Relaxed point defects in YVO3 (Pnma)

Each is one defect in a periodic cell, named by the atoms that it adds and removes. Nearby atoms may have rearranged, and its site needn't be the most stable one. Unless it was free, the lattice is the bulk crystal's, which may come from another functional.

One O vacancy (O47V16Y16, net moment 32 μB), relaxed in HSE06:
79
Lattice="0 0 10.5153 -5.6552 7.5271 5.2576 0 -15.0541 -21.0305" pbc="T T T"
O -0.197 -13.166 -16.368
Y -3.214 -9.405 -15.888
O -1.093 -11.724 -14.155
O -2.573 -9.399 -13.752
V -2.827 -11.283 -13.144
Y -0.392 -9.418 -13.067
O -4.58 -7.958 -12.129
O -1.756 -7.947 -11.552
O -1.762 -10.857 -11.54
O -0.244 -13.165 -11.107
Y -3.22 -9.399 -10.62
V -0.003 -11.283 -10.512
V -5.646 -7.522 -10.527
O -3.892 -7.094 -9.495
O -1.066 -11.711 -8.91
O -1.07 -7.087 -8.921
O -2.567 -9.405 -8.482
Y -5.281 -5.637 -7.995
V -2.811 -11.288 -7.888
V -2.825 -7.518 -7.891
V -2.834 -3.761 -7.886
Y -0.391 -9.398 -7.788
O -3.086 -5.641 -7.295
O -4.581 -7.96 -6.866
O -4.583 -3.333 -6.859
O -1.673 -10.856 -6.298
O -1.75 -7.953 -6.294
O -1.765 -3.342 -6.286
O -0.242 -5.642 -5.858
Y -3.226 -1.872 -5.365
V -5.647 -7.524 -5.272
Y -2.428 -5.624 -5.151
O -5.41 -1.873 -4.667
O -3.889 -7.098 -4.243
O -3.911 -4.18 -4.215
O -1.065 -7.091 -3.664
O -1.066 -4.18 -3.656
O -2.593 -1.874 -3.228
Y -5.257 -5.674 -2.75
V -2.819 -7.524 -2.638
V -2.873 -3.741 -2.599
Y -0.403 -1.89 -2.536
O -3.081 -5.637 -2.04
O -4.576 -0.437 -1.609
O -1.77 -3.32 -1.021
O -1.742 -0.411 -1.048
O -0.256 -5.632 -0.599
V -5.601 -3.754 -0.05
Y -3.196 -1.827 -0.078
V -0.002 -7.517 -0.007
V -5.65 0.004 -0.006
Y -2.44 -5.628 0.091
O -5.408 -1.879 0.554
O -3.94 -4.168 1.011
O -3.891 0.428 1.028
O -3.895 3.336 1.041
O -1.083 -4.177 1.595
O -1.081 0.419 1.584
O -2.587 -1.875 2.059
Y -5.256 1.887 2.528
V -2.825 0.014 2.639
Y -0.396 -1.882 2.725
O -3.061 1.891 3.24
O -4.59 -0.42 3.65
O -4.565 4.199 3.661
O -1.747 -0.421 4.228
V -5.653 3.773 5.253
Y -2.396 1.896 5.389
O -5.403 5.65 5.848
O -3.897 0.44 6.278
O -3.894 3.346 6.277
O -1.069 0.423 6.847
Y -5.26 1.893 7.777
V -2.83 0.004 7.876
O -3.08 1.884 8.48
O -4.587 4.19 8.911
V -5.654 3.765 10.518
Y -2.429 1.887 10.611
O -5.405 5.649 11.104
